Relaxed structures from a DFT study of these cases:
- a 2-atom Co cluster on bare RuO2(110)
- a single Co adatom on bare RuO2(110)
- a 3-atom Co cluster on bare RuO2(110)
- a 4-atom Co cluster on bare RuO2(110)
- a 5-atom Co cluster on bare RuO2(110)
- a 6-atom Co cluster on bare RuO2(110)

They can include metastable forms and reference structures, such as a clean host or a free molecule. Learned potentials proposed many of the starting structures, and made any amorphous part.

A slab (Co4O72Ru36, net moment 6 μB), relaxed in PBEsol with the first 36 atoms held:
112
Lattice="11.253 0 0 -4.1649 10.4539 0 0 0 27.3" pbc="T T F"
O 0 0 2
O 8.684 1.742 2
O 6.114 3.484 2
O 3.544 5.227 2
O 0.975 6.969 2
O -1.595 8.711 2
O 2.367 0.725 3.229
Ru 4.342 0.871 3.229
Ru 9.968 0.871 3.229
O 6.316 1.017 3.229
O -0.202 2.467 3.229
Ru 1.772 2.613 3.229
Ru 7.399 2.613 3.229
O 3.747 2.759 3.229
O 8.481 4.21 3.229
Ru -0.797 4.356 3.229
Ru 4.829 4.356 3.229
O 1.177 4.502 3.229
O 5.912 5.952 3.229
Ru 2.259 6.098 3.229
Ru 7.886 6.098 3.229
O -1.393 6.244 3.229
O 3.342 7.694 3.229
Ru -0.31 7.84 3.229
Ru 5.316 7.84 3.229
O 7.291 7.986 3.229
O 0.772 9.437 3.229
Ru -2.88 9.582 3.229
Ru 2.747 9.582 3.229
O 4.721 9.728 3.229
O 0 0 4.457
O 8.684 1.742 4.457
O 6.114 3.484 4.457
O 3.544 5.227 4.457
O 0.975 6.969 4.457
O -1.595 8.711 4.457
O 4.347 0.866 5.11
O 1.787 2.608 5.105
O -0.793 4.362 5.104
O 7.884 6.111 5.108
O 5.309 7.846 5.108
O 2.746 9.584 5.11
Ru 5.629 0 6.326
Ru 3.065 1.736 6.313
Ru 0.492 3.489 6.303
Ru -2.079 5.231 6.308
Ru 6.598 6.976 6.314
Ru 4.029 8.714 6.316
Ru -0.004 0.007 6.407
O 1.967 0.138 6.384
O 6.72 1.603 6.374
Ru 8.689 1.745 6.389
O -0.598 1.887 6.36
O 4.149 3.348 6.377
Ru 6.119 3.482 6.395
O 8.085 3.626 6.362
O 1.579 5.092 6.371
Ru 3.549 5.229 6.398
O 5.518 5.362 6.374
O -0.993 6.834 6.376
Ru 0.977 6.97 6.391
O 2.946 7.108 6.365
O 7.69 8.58 6.391
Ru -1.594 8.713 6.407
O 0.374 8.85 6.376
O 5.119 10.318 6.375
O 1.777 2.608 7.512
O -0.787 4.349 7.512
O 7.873 6.096 7.513
O 5.301 7.841 7.539
O 2.739 9.579 7.549
O 4.352 0.865 7.551
O 11.229 0.029 8.349
O 8.699 1.759 8.313
O 6.099 3.473 8.325
O 3.572 5.239 8.328
O 1.008 6.979 8.318
O -1.596 8.738 8.347
Ru 4.355 0.862 9.427
Ru 1.805 2.587 9.372
Ru -0.747 4.359 9.44
Ru 7.812 6.13 9.416
O -1.416 6.255 9.372
Ru 5.269 7.891 9.411
Ru 2.751 9.588 9.415
O -0.14 2.496 9.543
O 8.474 4.247 9.495
O 1.211 4.454 9.511
O 7.212 8.001 9.526
O 2.4 0.72 9.588
Ru 9.955 0.948 9.643
O 6.315 0.985 9.585
Ru 7.396 2.582 9.585
O 3.749 2.721 9.563
Ru 4.839 4.355 9.604
O 5.899 6.015 9.594
Ru 2.269 6.088 9.598
O 3.321 7.723 9.611
Ru -0.267 7.861 9.556
O 0.795 9.451 9.606
Ru -2.92 9.59 9.601
O 4.685 9.769 9.621
O 11.237 0.033 10.669
O 6.131 3.493 10.682
O 3.539 5.2 10.678
O -1.705 8.558 10.819
O 8.829 2.019 10.945
O 0.868 6.746 10.869
Co -1.946 6.763 11.199
Co 9.052 3.866 11.294
Co -0.134 5.401 11.599
Co -1.874 5.308 12.926

A slab (Co4O72Ru36, net moment 11.8 μB), relaxed in PBEsol with the first 36 atoms held:
112
Lattice="11.253 0 0 -4.1649 10.4539 0 0 0 27.3" pbc="T T F"
O 0 0 2
O 8.684 1.742 2
O 6.114 3.484 2
O 3.544 5.227 2
O 0.975 6.969 2
O -1.595 8.711 2
O 2.367 0.725 3.229
Ru 4.342 0.871 3.229
Ru 9.968 0.871 3.229
O 6.316 1.017 3.229
O -0.202 2.467 3.229
Ru 1.772 2.613 3.229
Ru 7.399 2.613 3.229
O 3.747 2.759 3.229
O 8.481 4.21 3.229
Ru -0.797 4.356 3.229
Ru 4.829 4.356 3.229
O 1.177 4.502 3.229
O 5.912 5.952 3.229
Ru 2.259 6.098 3.229
Ru 7.886 6.098 3.229
O -1.393 6.244 3.229
O 3.342 7.694 3.229
Ru -0.31 7.84 3.229
Ru 5.316 7.84 3.229
O 7.291 7.986 3.229
O 0.772 9.437 3.229
Ru -2.88 9.582 3.229
Ru 2.747 9.582 3.229
O 4.721 9.728 3.229
O 0 0 4.457
O 8.684 1.742 4.457
O 6.114 3.484 4.457
O 3.544 5.227 4.457
O 0.975 6.969 4.457
O -1.595 8.711 4.457
O 4.335 0.874 5.1
O 1.756 2.628 5.103
O -0.803 4.362 5.11
O 7.892 6.092 5.11
O 5.332 7.825 5.104
O 2.754 9.579 5.1
Ru 5.627 0 6.294
Ru 3.051 1.746 6.297
Ru 0.478 3.494 6.312
Ru -2.082 5.227 6.329
Ru 6.611 6.959 6.312
Ru 4.038 8.707 6.297
Ru 0 0 6.405
O 1.968 0.139 6.366
O 6.714 1.601 6.364
Ru 8.683 1.739 6.394
O -0.601 1.88 6.374
O 4.148 3.346 6.38
Ru 6.116 3.481 6.408
O 8.084 3.62 6.38
O 1.575 5.093 6.381
Ru 3.544 5.227 6.412
O 5.514 5.36 6.381
O -0.995 6.833 6.38
Ru 0.973 6.972 6.408
O 2.941 7.107 6.38
O 7.69 8.574 6.374
Ru -1.595 8.714 6.394
O 0.374 8.852 6.364
O 5.12 10.315 6.366
O 4.326 0.878 7.491
O 1.761 2.624 7.513
O 5.328 7.829 7.513
O 2.763 9.575 7.491
O -0.807 4.364 7.557
O 7.895 6.089 7.557
O 0 0 8.342
O 8.703 1.742 8.319
O 6.112 3.499 8.345
O 0.976 6.955 8.345
O -1.615 8.711 8.318
O 3.544 5.227 8.356
Ru 4.273 0.87 9.417
O 6.284 1.023 9.401
Ru 1.72 2.656 9.377
Ru -0.807 4.378 9.43
Ru 7.895 6.076 9.43
Ru 5.369 7.797 9.377
O 0.804 9.431 9.4
Ru 2.815 9.583 9.417
O 2.319 0.789 9.506
O 3.664 2.74 9.52
O 3.425 7.713 9.52
O 4.77 9.664 9.506
Ru 9.96 0.86 9.604
O -0.23 2.512 9.601
Ru 7.428 2.611 9.573
O 8.495 4.206 9.605
Ru 4.804 4.31 9.623
O 1.145 4.531 9.609
O 5.944 5.923 9.61
Ru 2.284 6.143 9.624
O -1.407 6.248 9.605
Ru -0.339 7.842 9.572
O 7.319 7.942 9.601
Ru -2.871 9.593 9.604
O 0 0 10.663
O 3.544 5.227 10.677
O 5.951 3.186 10.837
O 1.138 7.267 10.837
O 8.511 1.45 10.875
O -1.422 9.004 10.875
Co 5.646 1.397 11.334
Co 1.443 9.056 11.334
Co 7.418 0.151 11.603
Co -0.329 10.302 11.602

A slab (Co4O72Ru36, net moment 11.9 μB), relaxed in PBEsol with the first 36 atoms held:
112
Lattice="11.253 0 0 -4.1649 10.4539 0 0 0 27.3" pbc="T T F"
O 0 0 2
O 8.684 1.742 2
O 6.114 3.484 2
O 3.544 5.227 2
O 0.975 6.969 2
O -1.595 8.711 2
O 2.367 0.725 3.229
Ru 4.342 0.871 3.229
Ru 9.968 0.871 3.229
O 6.316 1.017 3.229
O -0.202 2.467 3.229
Ru 1.772 2.613 3.229
Ru 7.399 2.613 3.229
O 3.747 2.759 3.229
O 8.481 4.21 3.229
Ru -0.797 4.356 3.229
Ru 4.829 4.356 3.229
O 1.177 4.502 3.229
O 5.912 5.952 3.229
Ru 2.259 6.098 3.229
Ru 7.886 6.098 3.229
O -1.393 6.244 3.229
O 3.342 7.694 3.229
Ru -0.31 7.84 3.229
Ru 5.316 7.84 3.229
O 7.291 7.986 3.229
O 0.772 9.437 3.229
Ru -2.88 9.582 3.229
Ru 2.747 9.582 3.229
O 4.721 9.728 3.229
O 0 0 4.457
O 8.684 1.742 4.457
O 6.114 3.484 4.457
O 3.544 5.227 4.457
O 0.975 6.969 4.457
O -1.595 8.711 4.457
O 4.336 0.874 5.11
O 1.778 2.609 5.109
O -0.78 4.344 5.1
O 7.889 6.093 5.098
O 5.307 7.844 5.102
O 2.732 9.592 5.107
Ru 5.617 0.005 6.314
Ru 3.057 1.741 6.327
Ru 0.497 3.478 6.311
Ru -2.074 5.219 6.291
Ru 6.592 6.973 6.294
Ru 4.029 8.712 6.309
O 1.968 0.137 6.38
O 6.713 1.608 6.379
Ru 8.683 1.741 6.404
O -0.601 1.878 6.372
O 4.141 3.349 6.38
Ru 6.107 3.487 6.41
O 8.078 3.621 6.38
O 1.574 5.09 6.376
Ru 3.541 5.23 6.395
O 5.511 5.367 6.368
O -0.995 6.833 6.379
Ru 0.973 6.969 6.413
O 2.942 7.108 6.373
O 7.685 8.571 6.364
Ru -1.599 8.712 6.41
O 0.369 8.847 6.383
O 5.118 10.314 6.367
Ru 7.085 10.451 6.391
O -0.781 4.346 7.517
O 7.899 6.097 7.465
O 5.303 7.849 7.526
O 2.737 9.587 7.515
O 4.333 0.877 7.555
O 1.782 2.607 7.552
O -0.005 0.012 8.307
O 8.684 1.73 8.337
O 6.104 3.457 8.348
O 3.526 5.234 8.319
O 0.979 6.972 8.354
O -1.579 8.71 8.35
Ru 4.327 0.875 9.432
Ru 1.793 2.599 9.424
Ru -0.722 4.304 9.384
O 5.96 5.93 9.371
Ru 7.982 6.032 9.365
O 7.321 7.945 9.397
Ru 2.712 9.6 9.377
O 8.574 4.183 9.51
O -1.346 6.157 9.53
O 3.333 7.756 9.525
Ru 5.31 7.844 9.473
O 4.662 9.717 9.525
O 2.368 0.73 9.598
Ru 9.968 0.843 9.604
O 6.28 1.011 9.579
O -0.152 2.439 9.594
Ru 7.419 2.607 9.596
O 3.738 2.754 9.607
Ru 4.786 4.359 9.568
O 1.226 4.468 9.617
Ru 2.295 6.122 9.632
Ru -0.324 7.813 9.619
O 0.753 9.466 9.595
Ru -2.895 9.614 9.569
O 8.686 1.72 10.661
O 0.985 6.971 10.673
O 6.225 3.64 10.816
O -1.805 8.468 10.823
O 3.719 5.54 10.912
O 6.91 10.245 10.889
Co 6.624 5.4 11.233
Co 7.851 7.567 11.309
Co 4.98 6.731 11.622
Co 6.085 8.76 11.629

A slab (Co4O72Ru36, net moment 12.3 μB), relaxed in PBEsol with the first 36 atoms held:
112
Lattice="11.253 0 0 -4.1649 10.4539 0 0 0 27.3" pbc="T T F"
O 0 0 2
O 8.684 1.742 2
O 6.114 3.484 2
O 3.544 5.227 2
O 0.975 6.969 2
O -1.595 8.711 2
O 2.367 0.725 3.229
Ru 4.342 0.871 3.229
Ru 9.968 0.871 3.229
O 6.316 1.017 3.229
O -0.202 2.467 3.229
Ru 1.772 2.613 3.229
Ru 7.399 2.613 3.229
O 3.747 2.759 3.229
O 8.481 4.21 3.229
Ru -0.797 4.356 3.229
Ru 4.829 4.356 3.229
O 1.177 4.502 3.229
O 5.912 5.952 3.229
Ru 2.259 6.098 3.229
Ru 7.886 6.098 3.229
O -1.393 6.244 3.229
O 3.342 7.694 3.229
Ru -0.31 7.84 3.229
Ru 5.316 7.84 3.229
O 7.291 7.986 3.229
O 0.772 9.437 3.229
Ru -2.88 9.582 3.229
Ru 2.747 9.582 3.229
O 4.721 9.728 3.229
O 0 0 4.457
O 8.684 1.742 4.457
O 6.114 3.484 4.457
O 3.544 5.227 4.457
O 0.975 6.969 4.457
O -1.595 8.711 4.457
O 4.329 0.882 5.104
O 1.767 2.616 5.109
O -0.796 4.356 5.11
O 7.894 6.093 5.107
O 5.33 7.843 5.107
O 2.751 9.588 5.102
Ru 5.629 0.006 6.3
Ru 3.049 1.747 6.312
Ru 0.487 3.486 6.324
Ru -2.078 5.226 6.315
Ru 6.609 6.968 6.313
Ru 4.034 8.716 6.306
Ru 0 0.002 6.412
O 1.969 0.135 6.384
O 6.715 1.609 6.372
Ru 8.684 1.745 6.391
O -0.599 1.881 6.378
O 4.146 3.351 6.377
Ru 6.115 3.489 6.402
O 8.083 3.625 6.367
O 1.572 5.093 6.375
Ru 3.539 5.231 6.399
O 5.509 5.367 6.374
O -0.993 6.832 6.375
Ru 0.976 6.976 6.39
O 2.946 7.111 6.363
O 7.695 8.577 6.395
Ru -1.587 8.71 6.411
O 0.379 8.854 6.36
O 5.121 10.318 6.375
O 4.336 0.874 7.51
O 1.763 2.621 7.55
O -0.796 4.349 7.547
O 7.893 6.085 7.538
O 5.32 7.827 7.511
O 2.736 9.589 7.508
O 8.681 1.778 8.311
O 6.116 3.519 8.331
O 3.538 5.205 8.326
O 0.982 6.987 8.309
O 0.028 0.009 8.351
O -1.557 8.7 8.352
Ru 4.309 0.892 9.371
Ru 1.758 2.622 9.427
Ru -0.791 4.361 9.413
Ru 7.95 6.074 9.412
Ru 5.374 7.786 9.416
Ru 2.732 9.632 9.435
O 4.739 9.713 9.369
O 6.262 1.029 9.509
O 3.379 7.703 9.49
O 7.336 7.919 9.52
O 0.776 9.505 9.537
O 2.353 0.753 9.575
Ru 9.966 0.923 9.557
O -0.198 2.493 9.596
Ru 7.394 2.613 9.599
O 3.712 2.746 9.554
O 8.519 4.202 9.611
Ru 4.825 4.366 9.604
O 1.148 4.489 9.582
O 5.976 5.964 9.59
Ru 2.227 6.087 9.587
O -1.342 6.223 9.616
Ru -0.228 7.853 9.645
Ru -2.856 9.547 9.601
O 6.095 3.467 10.668
O 3.54 5.243 10.679
O -1.558 8.703 10.666
O 6.983 10.299 10.811
O 8.508 1.554 10.883
O 1.176 7.207 10.96
Co 5.413 9.398 11.199
Co 2.813 8.088 11.287
Co 7.648 0.114 11.605
Co 4.033 8.91 12.921

A slab (Co4O72Ru36, net moment 1.9 μB), relaxed in r2SCAN+rVV10 with the first 36 atoms held:
112
Lattice="11.253 0 0 -4.1649 10.4539 0 0 0 27.3" pbc="T T F"
O 0 0 2
O 8.684 1.742 2
O 6.114 3.484 2
O 3.544 5.227 2
O 0.975 6.969 2
O -1.595 8.711 2
O 2.367 0.725 3.229
Ru 4.342 0.871 3.229
Ru 9.968 0.871 3.229
O 6.316 1.017 3.229
O -0.202 2.467 3.229
Ru 1.772 2.613 3.229
Ru 7.399 2.613 3.229
O 3.747 2.759 3.229
O 8.481 4.21 3.229
Ru -0.797 4.356 3.229
Ru 4.829 4.356 3.229
O 1.177 4.502 3.229
O 5.912 5.952 3.229
Ru 2.259 6.098 3.229
Ru 7.886 6.098 3.229
O -1.393 6.244 3.229
O 3.342 7.694 3.229
Ru -0.31 7.84 3.229
Ru 5.316 7.84 3.229
O 7.291 7.986 3.229
O 0.772 9.437 3.229
Ru -2.88 9.582 3.229
Ru 2.747 9.582 3.229
O 4.721 9.728 3.229
O 0 0 4.457
O 8.684 1.742 4.457
O 6.114 3.484 4.457
O 3.544 5.227 4.457
O 0.975 6.969 4.457
O -1.595 8.711 4.457
O 4.333 0.874 5.093
O 1.762 2.623 5.098
O -0.801 4.36 5.101
O 7.89 6.094 5.102
O 5.327 7.83 5.098
O 2.755 9.579 5.093
Ru 5.627 0 6.307
Ru 3.056 1.743 6.316
Ru 0.481 3.488 6.326
Ru -2.082 5.227 6.331
Ru 6.607 6.965 6.326
Ru 4.032 8.711 6.317
Ru 0 0 6.422
O 1.974 0.146 6.378
O 6.707 1.596 6.368
Ru 8.681 1.741 6.418
O -0.595 1.888 6.383
O 4.14 3.338 6.39
Ru 6.114 3.484 6.424
O 8.089 3.631 6.383
O 1.571 5.08 6.391
Ru 3.544 5.227 6.433
O 5.518 5.374 6.391
O -1.001 6.822 6.383
Ru 0.975 6.97 6.424
O 2.949 7.115 6.391
O 7.684 8.566 6.383
Ru -1.592 8.713 6.418
O 0.381 8.857 6.368
O 5.115 10.307 6.379
O 4.335 0.864 7.518
O 2.754 9.589 7.518
O 1.761 2.62 7.558
O -0.802 4.36 7.585
O 7.891 6.093 7.585
O 5.327 7.834 7.558
O 8.701 1.753 8.343
O -1.612 8.7 8.343
O 0 0 8.368
O 6.119 3.505 8.355
O 3.544 5.227 8.388
O 0.97 6.949 8.355
Ru 4.293 0.891 9.436
Ru 1.724 2.654 9.412
Ru -0.807 4.369 9.439
Ru 7.896 6.084 9.439
Ru 5.364 7.799 9.412
Ru 2.796 9.562 9.436
O 6.287 1.027 9.485
O 0.801 9.427 9.486
O 2.327 0.78 9.574
Ru 7.406 2.621 9.602
O 3.683 2.756 9.556
O 3.405 7.697 9.556
Ru -0.318 7.832 9.602
O 4.762 9.674 9.574
Ru 9.961 0.861 9.65
O -0.238 2.502 9.667
O 8.486 4.208 9.694
Ru 4.814 4.32 9.675
O 1.143 4.533 9.684
O 5.946 5.92 9.684
Ru 2.274 6.134 9.675
O -1.397 6.245 9.694
O 7.326 7.952 9.667
Ru -2.873 9.592 9.65
O 0 0 10.755
O 3.544 5.227 10.767
O 8.53 1.515 10.915
O 5.978 3.223 10.922
O 1.111 7.23 10.922
O -1.442 8.938 10.915
Co 5.544 1.446 11.492
Co 1.547 9.006 11.493
Co 7.487 0.158 11.679
Co -0.396 10.294 11.678

A slab (Co4O72Ru36, net moment 3.8 μB), relaxed in RPBE with the first 36 atoms held:
112
Lattice="11.253 0 0 -4.1649 10.4539 0 0 0 27.3" pbc="T T F"
O 0 0 2
O 8.684 1.742 2
O 6.114 3.484 2
O 3.544 5.227 2
O 0.975 6.969 2
O -1.595 8.711 2
O 2.367 0.725 3.229
Ru 4.342 0.871 3.229
Ru 9.968 0.871 3.229
O 6.316 1.017 3.229
O -0.202 2.467 3.229
Ru 1.772 2.613 3.229
Ru 7.399 2.613 3.229
O 3.747 2.759 3.229
O 8.481 4.21 3.229
Ru -0.797 4.356 3.229
Ru 4.829 4.356 3.229
O 1.177 4.502 3.229
O 5.912 5.952 3.229
Ru 2.259 6.098 3.229
Ru 7.886 6.098 3.229
O -1.393 6.244 3.229
O 3.342 7.694 3.229
Ru -0.31 7.84 3.229
Ru 5.316 7.84 3.229
O 7.291 7.986 3.229
O 0.772 9.437 3.229
Ru -2.88 9.582 3.229
Ru 2.747 9.582 3.229
O 4.721 9.728 3.229
O 0 0 4.457
O 8.684 1.742 4.457
O 6.114 3.484 4.457
O 3.544 5.227 4.457
O 0.975 6.969 4.457
O -1.595 8.711 4.457
O 4.338 0.875 5.141
O 1.762 2.626 5.143
O -0.802 4.362 5.148
O 7.89 6.092 5.148
O 5.327 7.828 5.143
O 2.751 9.579 5.141
Ru 5.627 0 6.381
O 1.97 0.143 6.434
O 6.712 1.597 6.435
Ru 3.057 1.744 6.383
O -0.598 1.883 6.438
Ru 0.48 3.493 6.388
O 8.086 3.624 6.446
Ru -2.082 5.227 6.408
O -0.998 6.83 6.446
Ru 6.608 6.961 6.388
O 7.687 8.57 6.438
Ru 4.032 8.71 6.383
O 0.377 8.856 6.435
O 5.119 10.311 6.434
Ru 0 0 6.479
Ru 8.684 1.74 6.463
O 4.146 3.344 6.452
Ru 6.116 3.481 6.483
O 1.573 5.09 6.45
Ru 3.544 5.227 6.49
O 5.516 5.363 6.45
Ru 0.972 6.972 6.484
O 2.942 7.109 6.452
Ru -1.595 8.714 6.463
O 4.33 0.876 7.625
O 1.761 2.624 7.638
O 5.328 7.829 7.638
O 2.758 9.578 7.625
O -0.807 4.365 7.682
O 7.895 6.088 7.682
O 8.699 1.741 8.427
O -1.61 8.712 8.427
O 0 0 8.458
O 6.118 3.493 8.462
O 3.544 5.226 8.477
O 0.971 6.96 8.462
Ru 1.722 2.655 9.532
Ru 5.367 7.798 9.532
Ru 4.284 0.87 9.6
O 6.288 1.022 9.616
Ru -0.806 4.375 9.583
Ru 7.894 6.079 9.583
O 0.8 9.432 9.616
Ru 2.805 9.584 9.6
O 2.325 0.786 9.675
Ru 7.431 2.604 9.744
O 3.671 2.744 9.689
O 3.417 7.709 9.689
Ru -0.342 7.85 9.744
O 4.763 9.668 9.675
Ru 9.95 0.863 9.771
O -0.233 2.508 9.788
O 8.494 4.205 9.791
Ru 4.813 4.311 9.797
O 1.144 4.533 9.801
O 5.945 5.92 9.801
Ru 2.275 6.142 9.797
O -1.406 6.248 9.791
O 7.321 7.945 9.788
Ru -2.861 9.59 9.771
O 0 0 10.85
O 3.544 5.227 10.877
O 8.54 1.483 11.122
O 5.977 3.214 11.072
O 1.111 7.239 11.072
O -1.451 8.97 11.123
Co 5.62 1.418 11.649
Co 1.469 9.035 11.649
Co 7.454 0.162 11.922
Co -0.365 10.292 11.922

A slab (Co4O72Ru36), relaxed in r2SCAN+rVV10 with the first 36 atoms held:
112
Lattice="11.253 0 0 -4.1649 10.4539 0 0 0 27.3" pbc="T T F"
O 0 0 2
O 8.684 1.742 2
O 6.114 3.484 2
O 3.544 5.227 2
O 0.975 6.969 2
O -1.595 8.711 2
O 2.367 0.725 3.229
Ru 4.342 0.871 3.229
Ru 9.968 0.871 3.229
O 6.316 1.017 3.229
O -0.202 2.467 3.229
Ru 1.772 2.613 3.229
Ru 7.399 2.613 3.229
O 3.747 2.759 3.229
O 8.481 4.21 3.229
Ru -0.797 4.356 3.229
Ru 4.829 4.356 3.229
O 1.177 4.502 3.229
O 5.912 5.952 3.229
Ru 2.259 6.098 3.229
Ru 7.886 6.098 3.229
O -1.393 6.244 3.229
O 3.342 7.694 3.229
Ru -0.31 7.84 3.229
Ru 5.316 7.84 3.229
O 7.291 7.986 3.229
O 0.772 9.437 3.229
Ru -2.88 9.582 3.229
Ru 2.747 9.582 3.229
O 4.721 9.728 3.229
O 0 0 4.457
O 8.684 1.742 4.457
O 6.114 3.484 4.457
O 3.544 5.227 4.457
O 0.975 6.969 4.457
O -1.595 8.711 4.457
O 4.331 0.873 5.1
O 1.766 2.606 5.103
O -0.798 4.352 5.103
O 7.888 6.093 5.101
O 5.322 7.838 5.1
O 2.743 9.581 5.095
Ru 3.051 1.741 6.33
Ru 0.486 3.481 6.334
Ru 9.168 5.219 6.33
Ru 6.602 6.969 6.329
Ru 4.032 8.716 6.319
Ru 1.459 10.447 6.319
O 1.978 0.139 6.395
O 6.704 1.593 6.378
Ru 8.678 1.739 6.413
O -0.597 1.887 6.387
O 4.134 3.334 6.369
Ru 6.107 3.481 6.413
O 8.079 3.628 6.381
O 1.569 5.076 6.381
Ru 3.544 5.224 6.413
O 5.516 5.373 6.378
O -1.004 6.816 6.386
Ru 0.973 6.966 6.422
O 2.95 7.113 6.38
O 7.684 8.564 6.391
Ru -1.595 8.704 6.428
O 0.377 8.852 6.385
O 5.113 10.309 6.372
Ru -4.165 10.452 6.418
O 5.313 7.834 7.548
O 2.737 9.585 7.527
O 4.344 0.882 7.573
O 1.765 2.612 7.584
O -0.798 4.345 7.578
O 7.886 6.082 7.573
O 0.017 0.005 8.342
O 8.668 1.767 8.341
O 6.081 3.483 8.346
O 3.547 5.175 8.339
O 0.963 6.95 8.344
O -1.59 8.686 8.382
Ru 4.285 0.852 9.427
Ru 1.765 2.595 9.441
Ru -0.793 4.341 9.433
Ru 7.921 6.072 9.432
Ru 5.359 7.765 9.447
Ru 2.719 9.57 9.443
O 4.736 9.703 9.39
O 3.367 7.651 9.515
O 2.329 0.715 9.649
Ru 9.975 0.901 9.56
Ru 7.372 2.665 9.608
O 8.505 4.198 9.604
O 1.157 4.47 9.639
Ru 2.254 6.03 9.588
O 7.311 7.922 9.567
O 0.749 9.459 9.554
O -0.198 2.466 9.666
O 3.706 2.724 9.678
Ru 4.82 4.336 9.722
O 5.953 5.934 9.661
O -1.362 6.206 9.682
Ru -0.28 7.838 9.671
Ru -2.903 9.534 9.655
O 6.26 1.004 9.763
O 6.084 3.502 10.833
O 3.569 5.218 10.814
O -1.59 8.691 10.757
O 8.585 1.645 10.864
O 1.185 7.175 10.917
O 6.901 10.215 10.891
Co 5.229 9.447 11.294
Co 2.756 8.149 11.373
Co 7.382 0.36 11.482
Co 3.776 9.336 13.016

A slab (Co4O72Ru36, net moment 4.1 μB), relaxed in RPBE with the first 36 atoms held:
112
Lattice="11.253 0 0 -4.1649 10.4539 0 0 0 27.3" pbc="T T F"
O 0 0 2
O 8.684 1.742 2
O 6.114 3.484 2
O 3.544 5.227 2
O 0.975 6.969 2
O -1.595 8.711 2
O 2.367 0.725 3.229
Ru 4.342 0.871 3.229
Ru 9.968 0.871 3.229
O 6.316 1.017 3.229
O -0.202 2.467 3.229
Ru 1.772 2.613 3.229
Ru 7.399 2.613 3.229
O 3.747 2.759 3.229
O 8.481 4.21 3.229
Ru -0.797 4.356 3.229
Ru 4.829 4.356 3.229
O 1.177 4.502 3.229
O 5.912 5.952 3.229
Ru 2.259 6.098 3.229
Ru 7.886 6.098 3.229
O -1.393 6.244 3.229
O 3.342 7.694 3.229
Ru -0.31 7.84 3.229
Ru 5.316 7.84 3.229
O 7.291 7.986 3.229
O 0.772 9.437 3.229
Ru -2.88 9.582 3.229
Ru 2.747 9.582 3.229
O 4.721 9.728 3.229
O 0 0 4.457
O 8.684 1.742 4.457
O 6.114 3.484 4.457
O 3.544 5.227 4.457
O 0.975 6.969 4.457
O -1.595 8.711 4.457
O 4.333 0.881 5.143
O 1.768 2.615 5.147
O -0.796 4.356 5.146
O 7.892 6.098 5.146
O 5.33 7.846 5.148
O 2.753 9.588 5.142
Ru 5.633 0.002 6.383
O 6.711 1.605 6.438
Ru 3.05 1.747 6.389
O -0.597 1.885 6.442
Ru 0.487 3.485 6.4
O 8.084 3.631 6.427
O 1.57 5.089 6.442
Ru -2.081 5.227 6.387
O 5.511 5.371 6.445
O -0.996 6.828 6.439
Ru 6.606 6.971 6.398
O 2.95 7.116 6.425
Ru 4.035 8.717 6.392
O 0.38 8.858 6.423
O 5.12 10.315 6.446
Ru 0 0.004 6.492
O 1.971 0.138 6.458
Ru 8.682 1.747 6.456
O 4.143 3.35 6.453
Ru 6.116 3.489 6.478
Ru 3.539 5.233 6.474
Ru 0.975 6.976 6.453
O 7.693 8.575 6.474
Ru -1.586 8.709 6.488
O 4.335 0.87 7.632
O 5.318 7.83 7.645
O 2.739 9.588 7.644
O 1.759 2.619 7.673
O -0.799 4.347 7.668
O 7.894 6.083 7.663
O 8.686 1.779 8.414
O 3.535 5.223 8.447
O 0.986 6.986 8.411
O 0.024 0.02 8.481
O 6.132 3.522 8.452
O -1.549 8.698 8.474
Ru 4.314 0.894 9.522
Ru 1.758 2.625 9.582
Ru -0.794 4.362 9.559
Ru 7.956 6.074 9.57
Ru 5.369 7.802 9.595
Ru 2.742 9.634 9.617
O 4.741 9.721 9.591
Ru 9.942 0.927 9.735
O 6.269 1.031 9.673
O 3.717 2.754 9.713
O 1.143 4.493 9.747
O 3.371 7.712 9.723
O 7.338 7.926 9.684
O 0.786 9.504 9.717
O 2.354 0.751 9.761
O -0.201 2.492 9.789
Ru 7.409 2.597 9.783
O 8.523 4.199 9.83
Ru 4.826 4.375 9.759
O 5.977 5.969 9.766
Ru 2.206 6.108 9.761
O -1.331 6.224 9.814
Ru -0.195 7.838 9.828
Ru -2.844 9.545 9.761
O 6.102 3.462 10.861
O 3.521 5.245 10.873
O -1.533 8.701 10.867
O 6.981 10.313 11.018
O 8.502 1.578 11.159
O 1.181 7.191 11.23
Co 5.451 9.353 11.543
Co 2.844 8.101 11.608
Co 7.666 0.115 11.937
Co 4.061 8.908 13.334
